Relaxed surfaces of Ta3GaC (Cmcm)

Miller indices refer to the conventional cell with roughly a = 3.2 Å, b = 10.9 Å, c = 8.4 Å. A slab's termination, or an adsorbate's site, needn't be the most stable one. Unless it was free, the lattice is the bulk crystal's, which may come from another functional.

A (010) slab (4 C, 4 Ga and 12 Ta atoms), relaxed in RPBE:
20
Lattice="3.2381 0 0 0 8.4765 0 0 0 26.046" pbc="T T F"
Ga 0 6.357 7.452
Ta 1.619 4.652 8.895
Ta 1.619 8.063 8.895
Ta 0 2.119 9.767
C 0 0.001 10.262
C 0 4.237 10.262
Ta 0 6.357 10.777
Ta 1.619 0.415 11.684
Ta 1.619 3.823 11.684
Ga 1.619 6.357 12.959
Ga 0 2.119 13.087
Ta 0 4.653 14.362
Ta 0 8.062 14.362
Ta 1.619 2.119 15.269
C 1.619 4.239 15.784
C 1.619 8.475 15.784
Ta 1.619 6.357 16.28
Ta 0 0.414 17.151
Ta 0 3.824 17.151
Ga 1.619 2.119 18.595

A (010) slab with CO added as an adsorbate (9 C, 8 Ga, 1 O and 24 Ta atoms), relaxed in RPBE with the first 20 atoms held:
42
Lattice="6.4762 0 0 0 8.4765 0 0 0 26.046" pbc="T T F"
Ga 0 6.357 6.202
Ga 3.238 6.357 6.202
Ta 1.619 4.652 7.645
Ta 4.857 4.652 7.645
Ta 1.619 8.063 7.645
Ta 4.857 8.063 7.645
Ta 0 2.119 8.517
Ta 3.238 2.119 8.517
C 0 0.001 9.012
C 3.238 0.001 9.012
C 0 4.237 9.012
C 3.238 4.237 9.012
Ta 0 6.357 9.527
Ta 3.238 6.357 9.527
Ta 1.619 0.415 10.434
Ta 4.857 0.415 10.434
Ta 1.619 3.823 10.434
Ta 4.857 3.823 10.434
Ga 1.619 6.357 11.709
Ga 4.857 6.357 11.709
Ga 6.47 2.114 11.842
Ga 3.243 2.111 11.856
Ta 3.241 4.605 13.077
Ta 6.475 4.666 13.071
Ta 6.469 8.047 13.093
Ta 3.244 8.087 13.116
Ta 1.582 2.126 14.023
Ta 4.89 2.108 14.048
C 1.623 4.258 14.533
C 4.859 4.259 14.513
C 1.592 8.466 14.535
C 4.866 8.451 14.581
Ta 4.76 6.336 15.142
Ta 1.692 6.355 15.094
Ta 3.202 0.532 15.895
Ta 3.245 3.729 15.895
Ta 6.471 4.077 15.944
Ta 6.471 0.089 16.029
C 0.093 6.265 16.481
Ga 1.406 2.121 17.249
Ga 5.043 2.132 17.24
O 5.695 7.008 17.253
